Relaxed structures from a DFT study of an O vacancy holding one H in amorphous In-Sn-Zn oxide (In:Sn:Zn = 3:1:2)

They can include metastable forms and reference structures, such as a clean host or a free molecule. Learned potentials proposed many of the starting structures, and made any amorphous part.

A periodic cell (In30O85Sn10Zn20), relaxed in r2SCAN:
145
Lattice="12.2497 0 0 0 12.2497 0 0 0 12.2497" pbc="T T T"
In 2.13 6.313 0.094
O 2.237 8.492 0.09
In 11.285 6.375 0.241
O 9.238 5.87 0.341
O 5.334 8.611 0.351
O 10.121 11.159 0.416
In 5.257 6.387 0.748
O 8.941 1.481 0.805
In 9.433 3.606 0.814
O 2.49 11.653 0.848
In 7.498 12.188 0.766
O 5.445 4.143 0.884
O 8.114 8.614 1.004
In 1.224 10 1.055
Sn 9.981 9.252 1.188
O 5.498 11.449 1.423
O 4.066 1.561 1.471
O 1.504 2.594 1.512
In 3.48 3.562 1.471
O 0.52 5.467 1.511
In 10.731 0.778 1.645
O 3.462 5.915 1.694
O 11.194 2.886 1.812
Zn 8.512 6.693 2.013
O 10.631 7.474 1.984
Zn 5.208 9.622 1.976
O 0.16 11.844 2.147
In 1.896 0.769 2.447
O 6.532 6.268 2.373
Zn 6.654 4.216 2.455
O 8.572 4.307 2.549
Sn 0.462 3.897 2.838
O 0.363 9.302 2.892
O 3.616 9.268 3.026
O 7.468 12.149 2.952
In 5.29 0.568 3.084
O 9.793 10.049 3.056
O 5.973 2.583 3.373
O 2.547 4.1 3.428
Zn 11.722 7.504 3.535
In 3.163 6.077 3.747
O 6.383 9.121 3.692
Zn 7.957 10.312 3.773
O 10.371 0.585 3.856
In 11.515 10.968 3.927
O 3.297 0.962 3.961
O 0.763 2.199 4.024
O 8.763 6.857 4.038
Zn 1.906 8.858 3.973
O 1.351 6.939 4.146
O 11.399 4.395 4.344
In 6.674 7.04 4.332
Zn 8.476 0.645 4.477
In 9.228 4.772 4.487
O 4.574 7.174 4.778
Sn 4.629 9.296 4.811
O 5.014 11.379 4.788
O 6.872 4.888 4.919
In 11.171 2.216 5.003
O 0.866 11.767 4.957
In 2.495 2.561 5.237
Zn 2.945 11.716 5.201
O 9.156 2.72 5.285
Sn 6.128 3.05 5.273
O 11.251 7.41 5.418
O 2.724 9.745 5.491
O 8.227 11.062 5.602
O 6.924 1.215 5.769
O 4.298 3.426 5.829
Zn 0.647 6.065 5.885
Zn 9.271 7.471 5.992
O 1.836 4.421 6.161
O 7.244 7.645 6.426
O 9.108 5.512 6.498
O 11.392 10.629 6.535
In 6.26 11.497 6.515
O 2.427 0.773 6.647
O 5.01 9.537 6.819
O 12.167 1.905 6.864
In 11.926 8.65 6.942
O 1.536 7.631 6.984
Sn 0.6 12.058 6.956
Zn 3.593 4.823 7.119
In 7.03 5.615 7.081
In 8.428 2.082 7.214
O 6.772 3.454 7.192
O 9.859 0.604 7.438
Zn 2.998 9.153 7.392
In 9.37 10.775 7.484
O 5.022 5.925 7.709
O 9.833 8.585 7.65
Zn 1.056 3.865 7.847
Zn 10.203 5.125 7.939
O 12.113 5.473 7.92
Zn 6.452 8.733 7.927
O 1.962 10.87 8.093
O 5.201 0.262 8.151
O 7.319 10.611 8.206
O 3.499 2.486 8.354
O 9.755 3.25 8.529
In 5.57 2.456 8.576
In 3.18 0.339 8.666
Sn 11.151 1.771 8.685
O 2.511 5.042 8.85
O 0.036 0.134 8.978
In 1.451 6.846 8.978
O 7.373 1.455 9.056
O 7.349 5.473 9.129
O 12.187 8.474 9.075
O 2.708 8.563 9.303
O 0.336 3.057 9.559
O 10.107 10.431 9.61
O 10.18 6.175 9.731
Sn 10.29 8.392 9.735
Zn 1.226 9.864 9.657
In 5.353 6.046 9.758
O 5.783 8.41 9.784
In 6.436 11.759 9.807
Zn 11.753 4.887 9.957
In 3.033 3.421 10.125
O 5.154 3.796 10.195
O 10.033 1.09 10.252
Zn 8.6 2.329 10.267
O 8.457 7.947 10.307
O 4.413 11.007 10.544
O 2.888 1.176 10.667
Sn 8.42 5.799 10.744
O 0.585 6.288 10.918
Sn 10.996 11.7 10.861
In 3.932 8.889 10.957
O 3.941 6.589 11.209
O 0.53 10.706 11.245
O 8.062 3.77 11.373
O 7.373 10.731 11.408
Zn 1.508 0.18 11.521
O 6.709 6.529 11.534
Sn 7.048 8.715 11.477
O 6.218 1.063 11.572
Zn 6.179 3.048 11.719
O 11.028 4.212 11.668
O 10.882 8.426 11.76
O 2.304 4.099 11.891
O 12.04 0.963 11.965
In 0.374 2.993 12.033
In 4.312 0.156 12.16

A periodic cell (HIn30O84Sn10Zn20, charge +1), relaxed in r2SCAN:
145
Lattice="12.2497 0 0 0 12.2497 0 0 0 12.2497" pbc="T T T"
In 2.151 6.326 0.078
O 2.259 8.488 0.147
O 9.363 5.82 0.272
O 5.311 8.595 0.274
In 11.411 6.116 0.406
O 9.682 11.365 0.407
In 5.277 6.334 0.643
In 7.486 12.207 0.698
In 9.508 3.58 0.794
O 5.431 4.115 0.761
O 8.823 1.605 0.856
O 8.142 8.673 1.068
Sn 10.092 9.322 1.222
O 2.499 11.478 1.254
O 5.501 11.448 1.351
O 4.117 1.553 1.481
O 1.432 2.481 1.478
In 3.488 3.498 1.5
O 3.499 5.944 1.643
In 10.58 0.807 1.73
O 0.693 5.515 1.68
Zn 8.524 6.712 1.924
O 10.72 7.378 1.934
In 2.009 9.556 1.914
Zn 5.426 9.615 1.932
O 11.007 2.873 2.223
O 0.006 11.87 2.188
O 6.518 6.276 2.279
Zn 6.644 4.207 2.36
O 8.548 4.407 2.451
In 1.705 0.739 2.73
Sn 0.478 3.829 2.779
O 3.767 9.165 2.907
O 7.433 12.182 2.923
In 5.291 0.594 3.045
O 9.825 9.994 3.135
O 5.854 2.686 3.368
O 2.648 4.054 3.425
O 0.56 9.247 3.409
Zn 11.77 7.473 3.5
In 3.145 6.089 3.663
O 6.398 9.151 3.671
Zn 7.988 10.341 3.748
O 10.308 0.538 3.948
O 8.726 6.87 3.938
O 3.329 1.054 4.007
In 11.52 10.958 4.01
O 0.784 2.264 4.089
In 6.627 7.057 4.228
O 1.305 6.716 4.286
O 11.473 4.494 4.409
In 9.229 4.801 4.388
Zn 8.405 0.669 4.468
O 5.012 11.402 4.741
O 4.521 7.207 4.755
Sn 4.63 9.33 4.761
In 11.106 2.247 4.916
O 6.784 4.963 4.873
Zn 1.664 8.487 4.939
O 0.933 11.902 4.919
O 9.094 2.784 5.191
In 2.543 2.589 5.305
Sn 6.094 3.124 5.261
Zn 3.035 11.846 5.314
O 11.194 7.452 5.367
O 2.814 9.883 5.465
O 8.131 11.116 5.579
O 6.854 1.281 5.748
Zn 0.289 5.668 5.708
Zn 9.219 7.507 5.798
O 4.369 3.22 6.238
O 1.924 4.406 6.192
O 7.236 7.709 6.311
O 9.148 5.554 6.398
O 11.372 10.729 6.431
In 6.169 11.585 6.52
O 2.442 0.895 6.77
O 12.107 1.979 6.796
In 11.822 8.736 6.836
O 5.012 9.578 6.799
O 1.544 8.014 6.934
Sn 0.62 12.184 6.912
Zn 3.591 5.063 7.003
In 7.074 5.68 6.985
In 8.379 2.165 7.141
O 6.813 3.567 7.167
O 9.798 0.688 7.353
In 9.291 10.909 7.384
O 9.702 8.676 7.485
Zn 3.091 9.361 7.464
O 5.059 6.037 7.63
O 12.158 5.552 7.729
Zn 10.251 5.143 7.848
Zn 6.505 8.819 7.821
Zn 1.146 3.89 7.913
O 5.005 0.301 8.148
O 1.953 10.951 8.093
O 7.268 10.706 8.178
In 5.376 2.491 8.339
O 9.724 3.316 8.465
Sn 11.093 1.801 8.597
O 2.485 5.226 8.749
In 1.332 6.939 8.848
O 12.23 0.175 8.883
O 7.238 1.518 8.928
In 2.998 0.393 9.018
O 3.369 2.479 8.953
O 7.545 5.967 8.992
O 12.07 8.502 9.008
Sn 10.134 8.386 9.414
O 2.626 8.612 9.358
O 0.24 3.113 9.495
Zn 1.125 9.951 9.511
O 10.019 10.439 9.535
O 10.241 6.16 9.646
In 5.543 6.313 9.635
O 5.853 8.508 9.758
In 6.327 11.877 9.765
O 5.479 4.01 9.965
O 9.911 1.173 10.145
Zn 8.477 2.424 10.077
Zn 11.7 4.839 10.108
In 3.432 4.132 10.216
O 4.22 11.113 10.515
Sn 8.488 5.806 10.718
O 8.775 8 10.71
In 3.908 8.984 10.944
Sn 10.646 11.764 10.902
O 0.524 6.362 10.958
O 2.308 0.909 11.075
O 3.96 6.392 11.081
O 0.209 10.519 11.151
O 8.127 3.83 11.28
O 7.263 10.766 11.304
O 6.102 1.079 11.496
O 6.793 6.599 11.495
Sn 7.098 8.776 11.52
Zn 6.206 3.047 11.583
In 0.772 2.576 11.654
H 0.003 9.737 11.706
O 11.335 4.003 11.873
O 2.358 4.088 11.918
O 11.821 0.819 11.995
In 4.144 0.166 12.215
Zn 1.166 11.962 12.214

A periodic cell (HIn30O84Sn10Zn20, charge +1), relaxed in HSE06:
145
Lattice="12.2497 0 0 0 12.2497 0 0 0 12.2497" pbc="T T T"
In 2.163 6.329 0.06
O 2.3 8.478 0.144
O 9.373 5.819 0.268
O 5.329 8.593 0.276
In 11.416 6.113 0.43
O 9.699 11.403 0.4
In 5.288 6.327 0.647
In 7.514 12.216 0.709
In 9.508 3.587 0.801
O 5.419 4.098 0.793
O 8.839 1.616 0.877
O 8.168 8.679 1.052
Sn 10.126 9.315 1.192
O 2.499 11.455 1.174
O 1.417 2.53 1.438
O 5.513 11.48 1.364
O 3.994 1.52 1.518
In 3.474 3.51 1.474
O 3.5 5.965 1.628
In 10.618 0.827 1.71
O 0.702 5.504 1.676
Zn 8.539 6.721 1.936
O 10.707 7.359 1.947
In 2.037 9.56 1.888
Zn 5.444 9.631 1.93
O 11.018 2.887 2.205
O 0.068 11.947 2.2
O 6.52 6.271 2.281
Zn 6.644 4.203 2.391
O 8.552 4.394 2.461
In 1.81 0.794 2.6
Sn 0.477 3.831 2.777
O 3.781 9.242 2.906
O 7.44 12.168 2.922
In 5.288 0.577 3.059
O 9.868 9.997 3.11
O 5.864 2.643 3.376
O 2.641 4.062 3.394
O 0.591 9.26 3.373
Zn 11.76 7.51 3.507
In 3.125 6.088 3.639
O 6.408 9.141 3.683
Zn 8.019 10.337 3.75
O 10.32 0.54 3.924
In 11.558 10.987 3.948
O 3.307 1.021 4.02
O 8.705 6.837 3.957
O 0.797 2.251 4.055
In 6.615 7.039 4.231
O 1.308 6.723 4.292
O 11.476 4.476 4.402
In 9.229 4.778 4.393
Zn 8.416 0.666 4.459
O 4.507 7.219 4.703
Sn 4.644 9.341 4.754
O 5.017 11.408 4.752
In 11.128 2.226 4.897
O 6.754 4.933 4.875
Zn 1.655 8.497 4.941
O 0.892 11.845 4.999
O 9.122 2.768 5.199
In 2.515 2.556 5.309
Sn 6.073 3.1 5.262
Zn 2.973 11.823 5.304
O 11.182 7.473 5.373
O 2.834 9.864 5.468
O 8.133 11.114 5.589
Zn 0.286 5.662 5.698
O 6.859 1.282 5.757
Zn 9.204 7.478 5.812
O 4.346 3.21 6.194
O 1.904 4.37 6.193
O 7.215 7.671 6.32
O 9.127 5.527 6.398
O 11.339 10.724 6.529
In 6.172 11.588 6.519
O 2.403 0.888 6.783
O 12.067 1.938 6.789
O 5.02 9.581 6.786
O 1.504 8.05 6.944
In 11.784 8.74 6.852
Zn 3.59 5.003 7.016
In 7.06 5.655 6.992
Sn 0.584 12.163 6.954
In 8.375 2.165 7.134
O 6.793 3.543 7.162
O 9.758 0.685 7.403
In 9.281 10.91 7.396
O 9.68 8.664 7.519
Zn 3.082 9.379 7.463
O 12.144 5.569 7.724
O 5.057 5.986 7.658
Zn 6.5 8.823 7.817
Zn 1.122 3.913 7.919
Zn 10.233 5.152 7.859
O 1.952 10.968 8.126
O 5.01 0.31 8.166
O 7.257 10.717 8.179
In 5.405 2.49 8.377
O 9.716 3.31 8.457
Sn 11.076 1.802 8.595
O 2.461 5.243 8.751
In 1.324 6.953 8.831
O 12.213 0.192 8.905
O 7.238 1.52 8.949
O 3.391 2.52 8.911
In 2.999 0.439 8.972
O 7.541 5.913 9.005
O 12.054 8.489 9.023
Sn 10.129 8.404 9.435
O 2.633 8.601 9.365
O 0.214 3.123 9.49
Zn 1.127 9.926 9.516
In 5.56 6.309 9.645
O 10.012 10.444 9.562
O 10.228 6.166 9.655
O 5.862 8.492 9.769
In 6.325 11.87 9.779
O 5.473 3.998 9.991
Zn 8.495 2.441 10.067
Zn 11.692 4.861 10.123
O 9.931 1.193 10.166
In 3.434 4.151 10.192
O 4.267 11.092 10.543
Sn 8.489 5.809 10.728
O 8.745 7.993 10.679
In 3.93 8.986 10.941
Sn 10.653 11.78 10.903
O 2.358 0.927 11.021
O 0.519 6.371 10.982
O 3.981 6.37 11.082
O 0.195 10.524 11.137
O 8.135 3.836 11.287
O 7.26 10.767 11.321
O 6.103 1.084 11.525
O 6.798 6.595 11.503
Sn 7.106 8.778 11.531
In 0.755 2.604 11.636
Zn 6.22 3.061 11.599
H 12.211 9.773 11.718
O 11.332 4.012 11.877
O 2.367 4.089 11.887
O 11.856 0.827 11.974
Zn 1.208 11.972 12.108
In 4.172 0.166 12.209

A periodic cell (HIn30O84Sn10Zn20, charge +1), relaxed in r2SCAN:
145
Lattice="12.2497 0 0 0 12.2497 0 0 0 12.2497" pbc="T T T"
O 5.367 8.617 0.211
O 9.485 5.894 0.312
In 11.575 6.193 0.392
O 9.916 11.163 0.362
In 5.283 6.342 0.595
In 7.424 0.041 0.713
O 5.396 4.112 0.73
O 8.924 1.509 0.767
In 9.61 3.563 0.819
O 8.066 8.646 1.091
H 1.026 6.874 1.161
O 2.513 11.513 1.186
In 3.385 3.609 1.442
O 11.2 8.056 1.38
Sn 9.852 9.442 1.359
O 5.451 11.513 1.357
O 3.918 1.602 1.531
O 1.318 2.632 1.479
O 3.465 5.959 1.554
In 10.675 0.746 1.699
In 1.962 9.589 1.81
Zn 8.428 6.514 1.853
Zn 5.352 9.641 1.869
O 10.927 2.769 2.313
Zn 6.593 4.151 2.327
O 6.471 6.231 2.259
O 0.091 11.858 2.252
O 8.501 4.347 2.401
O 11.792 5.539 2.365
In 1.804 0.838 2.57
Sn 0.336 3.8 2.928
O 3.72 9.169 2.863
O 7.413 12.22 2.919
In 5.234 0.609 3.07
O 9.765 10.023 3.239
Zn 11.844 7.369 3.288
O 5.831 2.669 3.367
O 2.524 4.126 3.37
O 0.584 9.231 3.365
In 3.174 6.123 3.595
O 6.385 9.149 3.607
O 8.799 6.804 3.783
Zn 7.893 10.403 3.813
O 10.316 0.457 3.963
O 3.306 1.034 4.037
In 11.582 10.943 4.039
O 0.786 2.174 4.1
In 6.673 7.055 4.181
In 9.277 4.709 4.344
O 1.35 6.687 4.283
Zn 8.404 0.727 4.453
O 11.417 4.269 4.699
O 4.565 7.202 4.698
Sn 4.626 9.316 4.716
O 5.005 11.384 4.709
O 6.824 4.957 4.845
Zn 1.647 8.482 4.885
In 11.102 2.098 5.016
O 0.936 11.83 5.048
O 9.034 2.685 5.159
O 11.206 7.489 5.201
Sn 6.107 3.135 5.256
Zn 2.978 11.807 5.292
In 2.511 2.531 5.351
O 2.827 9.845 5.463
O 8.098 11.156 5.601
Zn 0.323 5.634 5.677
Zn 9.277 7.47 5.679
O 6.803 1.29 5.773
O 4.374 3.228 6.217
O 1.937 4.365 6.188
O 7.296 7.707 6.21
O 9.174 5.539 6.341
O 11.338 10.7 6.479
In 6.136 11.593 6.513
O 2.459 0.848 6.823
In 11.799 8.689 6.771
O 5.038 9.571 6.761
O 12.154 1.9 6.854
O 1.532 7.997 6.875
Zn 3.635 5.047 6.975
In 7.134 5.695 6.964
Sn 0.63 12.104 7.014
In 8.359 2.154 7.159
O 6.829 3.589 7.166
O 9.799 0.701 7.332
O 9.683 8.61 7.435
Zn 3.068 9.356 7.442
In 9.294 10.904 7.379
O 5.118 6.053 7.587
O 12.166 5.545 7.679
Zn 6.563 8.836 7.733
Zn 10.269 5.129 7.81
Zn 1.166 3.89 7.915
O 5.054 0.343 8.131
O 7.271 10.717 8.177
O 1.946 10.922 8.189
In 5.395 2.52 8.33
O 9.719 3.317 8.468
Sn 11.078 1.803 8.608
O 2.538 5.228 8.689
In 1.346 6.93 8.754
O 12.077 8.493 8.928
O 12.163 0.147 8.958
In 3.053 0.401 8.996
O 7.261 1.56 8.987
O 3.408 2.5 8.968
O 7.626 6.033 8.99
O 2.703 8.579 9.307
Sn 10.153 8.378 9.359
O 0.234 3.111 9.484
O 9.973 10.414 9.477
O 10.266 6.158 9.624
In 5.614 6.326 9.588
O 5.943 8.535 9.717
Zn 1.155 9.85 9.664
In 6.391 11.923 9.762
O 5.517 4.053 9.94
Zn 11.743 4.853 10.091
O 9.935 1.106 10.16
Zn 8.542 2.396 10.158
In 3.453 4.175 10.209
O 4.327 11.231 10.465
Sn 8.57 5.832 10.747
O 0.596 6.363 10.771
O 8.921 8.056 10.817
In 4.038 9.146 10.818
Sn 10.872 11.697 10.767
O 2.337 0.93 11.044
O 4.042 6.353 11.018
O 0.185 10.481 11.156
O 8.205 3.859 11.32
O 7.293 10.81 11.355
O 6.099 1.149 11.543
Zn 6.238 3.116 11.546
O 6.863 6.617 11.495
Sn 7.15 8.795 11.476
In 0.789 2.577 11.632
O 2.311 4.146 11.867
O 11.41 4.068 11.905
O 11.872 0.833 12.018
In 2.248 6.621 12.111
Zn 1.2 11.85 12.06
In 4.126 0.256 12.206
O 2.483 8.746 12.221

A periodic cell (HIn30O84Sn10Zn20, charge +1), relaxed in HSE06:
145
Lattice="12.2497 0 0 0 12.2497 0 0 0 12.2497" pbc="T T T"
O 5.378 8.619 0.206
O 9.491 5.89 0.31
In 11.58 6.187 0.395
O 9.967 11.145 0.355
In 5.287 6.336 0.597
In 7.411 0.057 0.721
O 8.935 1.494 0.777
In 9.608 3.556 0.822
O 5.387 4.116 0.759
H 1.019 6.937 1.13
O 8.08 8.666 1.075
O 2.507 11.527 1.168
In 3.373 3.614 1.421
O 11.16 8.033 1.392
Sn 9.857 9.447 1.359
O 5.448 11.532 1.365
O 3.907 1.609 1.53
O 1.313 2.634 1.467
O 3.459 5.992 1.531
In 10.695 0.755 1.683
In 2 9.609 1.804
Zn 8.43 6.495 1.863
Zn 5.372 9.648 1.866
O 10.94 2.773 2.291
O 11.866 5.542 2.345
O 6.47 6.23 2.263
O 0.105 11.899 2.262
Zn 6.589 4.148 2.356
O 8.507 4.332 2.407
In 1.821 0.859 2.54
Sn 0.343 3.794 2.914
O 3.739 9.216 2.864
O 7.411 12.215 2.916
In 5.225 0.606 3.076
O 9.782 10.039 3.226
O 2.51 4.153 3.325
Zn 11.859 7.378 3.285
O 0.607 9.251 3.333
O 5.851 2.639 3.388
In 3.152 6.138 3.562
O 6.393 9.14 3.623
O 8.776 6.773 3.798
Zn 7.9 10.408 3.82
O 10.327 0.466 3.957
O 3.289 1.022 4.031
In 11.594 10.961 4.01
O 0.794 2.185 4.092
In 6.66 7.039 4.189
O 1.359 6.701 4.301
Zn 8.41 0.725 4.45
In 9.257 4.69 4.358
O 11.403 4.266 4.67
O 4.552 7.212 4.655
Sn 4.638 9.324 4.711
O 5.01 11.392 4.718
O 6.806 4.932 4.855
Zn 1.635 8.502 4.887
In 11.111 2.103 4.995
O 0.919 11.794 5.076
O 9.049 2.676 5.174
O 11.197 7.521 5.195
Sn 6.095 3.117 5.269
Zn 2.959 11.797 5.286
In 2.5 2.507 5.361
O 2.847 9.836 5.459
O 8.097 11.155 5.613
Zn 0.323 5.617 5.665
Zn 9.27 7.446 5.681
O 6.809 1.291 5.791
O 4.358 3.227 6.184
O 1.921 4.332 6.186
O 7.282 7.673 6.217
O 9.158 5.521 6.347
O 11.328 10.699 6.525
In 6.141 11.596 6.516
O 5.048 9.576 6.745
O 2.433 0.848 6.821
O 12.112 1.857 6.839
In 11.771 8.692 6.78
O 1.501 8.032 6.887
Zn 3.635 5.007 6.986
In 7.124 5.676 6.977
Sn 0.613 12.094 7.024
In 8.354 2.15 7.162
O 6.813 3.571 7.173
O 9.761 0.69 7.381
Zn 3.06 9.363 7.437
In 9.288 10.904 7.392
O 9.67 8.606 7.453
O 5.12 6.021 7.612
O 12.154 5.557 7.669
Zn 6.559 8.837 7.727
Zn 10.255 5.127 7.822
Zn 1.143 3.911 7.918
O 5.061 0.346 8.141
O 7.265 10.722 8.18
O 1.955 10.942 8.191
In 5.421 2.515 8.371
O 9.719 3.3 8.464
Sn 11.068 1.788 8.605
O 2.52 5.237 8.684
In 1.336 6.937 8.746
O 3.432 2.513 8.949
O 12.058 8.479 8.936
O 12.158 0.147 8.953
In 3.062 0.422 8.976
O 7.261 1.558 9.009
O 7.616 5.992 9.008
O 2.706 8.578 9.311
Sn 10.145 8.383 9.365
O 0.214 3.106 9.475
O 9.976 10.408 9.492
O 10.254 6.155 9.635
In 5.62 6.32 9.602
Zn 1.151 9.845 9.641
O 5.947 8.524 9.728
In 6.394 11.918 9.771
O 5.503 4.048 9.965
Zn 11.738 4.854 10.104
O 9.96 1.106 10.176
Zn 8.563 2.397 10.154
In 3.444 4.185 10.191
O 4.356 11.23 10.48
Sn 8.567 5.832 10.758
O 0.608 6.358 10.772
O 8.897 8.048 10.791
In 4.053 9.158 10.81
Sn 10.884 11.694 10.766
O 2.369 0.931 11.015
O 4.044 6.341 11.02
O 0.197 10.494 11.133
O 8.214 3.858 11.327
O 7.292 10.813 11.369
O 6.865 6.615 11.504
Sn 7.152 8.799 11.479
O 6.101 1.154 11.561
In 0.781 2.583 11.627
Zn 6.237 3.129 11.569
O 2.32 4.109 11.846
O 11.408 4.069 11.911
O 11.892 0.836 12.006
Zn 1.224 11.862 12.014
In 2.254 6.665 12.097
In 4.134 0.266 12.206
O 2.514 8.772 12.219

A periodic cell (HIn30O84Sn10Zn20, charge +1), relaxed in r2SCAN:
145
Lattice="12.2497 0 0 0 12.2497 0 0 0 12.2497" pbc="T T T"
In 2.198 6.313 0.072
O 2.321 8.448 0.176
O 9.409 5.892 0.266
In 11.484 5.923 0.338
O 5.298 8.587 0.255
O 9.675 11.441 0.293
In 5.3 6.334 0.626
O 5.465 4.121 0.746
In 7.46 12.243 0.671
In 9.493 3.585 0.778
O 8.804 1.625 0.888
O 8.067 8.751 1.064
Sn 9.964 9.586 1.12
O 2.478 11.477 1.238
O 5.488 11.443 1.334
O 4.167 1.565 1.447
O 1.464 2.465 1.485
In 3.513 3.494 1.498
O 0.797 5.431 1.619
O 3.542 5.91 1.646
In 10.611 0.843 1.681
H 11.018 7.892 1.67
Zn 8.502 6.745 1.894
In 1.977 9.553 1.898
Zn 5.404 9.61 1.915
O 10.907 7.011 2.094
O 11.026 2.918 2.182
O 12.223 11.834 2.188
O 6.53 6.302 2.271
Zn 6.656 4.22 2.355
O 8.559 4.45 2.427
In 1.675 0.708 2.707
Sn 0.517 3.81 2.784
O 3.743 9.184 2.912
O 7.408 12.209 2.906
In 5.284 0.601 3.028
O 9.759 10.085 3.106
O 5.84 2.711 3.354
O 2.679 4.037 3.441
O 0.544 9.198 3.417
In 3.204 6.067 3.662
Zn 11.89 7.371 3.657
O 6.38 9.164 3.663
Zn 7.938 10.372 3.75
O 10.305 0.572 3.92
O 8.752 6.91 3.913
O 3.315 1.039 3.969
In 11.489 10.956 4.004
O 0.782 2.247 4.086
In 6.647 7.082 4.222
Zn 8.409 0.685 4.441
O 11.508 4.507 4.405
In 9.255 4.828 4.365
O 1.385 6.671 4.358
O 5.008 11.414 4.736
O 4.542 7.217 4.753
Sn 4.623 9.342 4.761
In 11.106 2.249 4.919
O 6.799 4.984 4.851
O 0.922 11.884 4.906
Zn 1.702 8.475 4.954
O 9.101 2.823 5.178
Sn 6.109 3.145 5.242
In 2.559 2.573 5.285
Zn 3.023 11.844 5.289
O 11.226 7.394 5.458
O 2.809 9.894 5.477
O 8.119 11.14 5.574
O 6.861 1.302 5.73
Zn 0.335 5.604 5.778
Zn 9.23 7.525 5.8
O 4.382 3.219 6.221
O 1.941 4.37 6.215
O 7.24 7.725 6.296
O 9.153 5.57 6.379
O 11.356 10.732 6.409
In 6.161 11.608 6.51
O 2.442 0.879 6.757
O 12.119 1.962 6.777
O 4.999 9.592 6.8
O 1.559 8.011 6.944
In 11.844 8.76 6.856
Sn 0.616 12.168 6.906
Zn 3.611 5.068 6.995
In 7.087 5.697 6.973
In 8.377 2.188 7.127
O 6.814 3.587 7.151
O 9.791 0.712 7.32
In 9.279 10.928 7.378
O 9.697 8.687 7.46
Zn 3.07 9.389 7.489
O 5.078 6.048 7.614
Zn 10.253 5.176 7.83
O 12.187 5.482 7.804
Zn 6.497 8.835 7.804
Zn 1.266 3.815 7.959
O 5 0.329 8.143
O 1.911 10.945 8.124
O 7.249 10.723 8.163
In 5.369 2.504 8.314
O 9.73 3.344 8.449
Sn 11.089 1.827 8.567
O 2.531 5.253 8.743
O 12.183 0.179 8.867
O 7.245 1.542 8.918
O 3.333 2.514 8.905
In 1.346 6.946 8.859
In 2.991 0.397 9.005
O 7.565 5.987 8.983
O 12.064 8.488 8.997
Sn 10.129 8.424 9.396
O 2.611 8.629 9.379
O 0.281 3.067 9.483
O 9.971 10.46 9.481
O 10.254 6.187 9.635
In 5.562 6.316 9.62
Zn 1.091 9.959 9.631
O 5.85 8.509 9.741
In 6.335 11.899 9.751
O 5.5 3.999 9.94
Zn 11.733 4.82 9.996
O 9.943 1.183 10.134
Zn 8.502 2.426 10.074
In 3.459 4.144 10.213
O 4.231 11.118 10.499
Sn 8.521 5.839 10.709
O 8.793 8.041 10.72
Sn 10.808 11.772 10.783
O 0.574 6.302 10.937
In 3.9 9.008 10.945
O 2.326 0.898 11.053
O 3.99 6.348 11.071
O 0.134 10.554 11.142
O 8.154 3.857 11.267
O 7.237 10.78 11.296
O 6.11 1.093 11.479
O 6.819 6.613 11.485
Sn 7.078 8.793 11.491
In 0.812 2.547 11.644
Zn 6.224 3.056 11.565
O 11.306 3.95 11.779
O 2.389 4.057 11.91
O 11.846 0.864 12.029
Zn 1.152 11.86 12.133
In 4.13 0.162 12.203
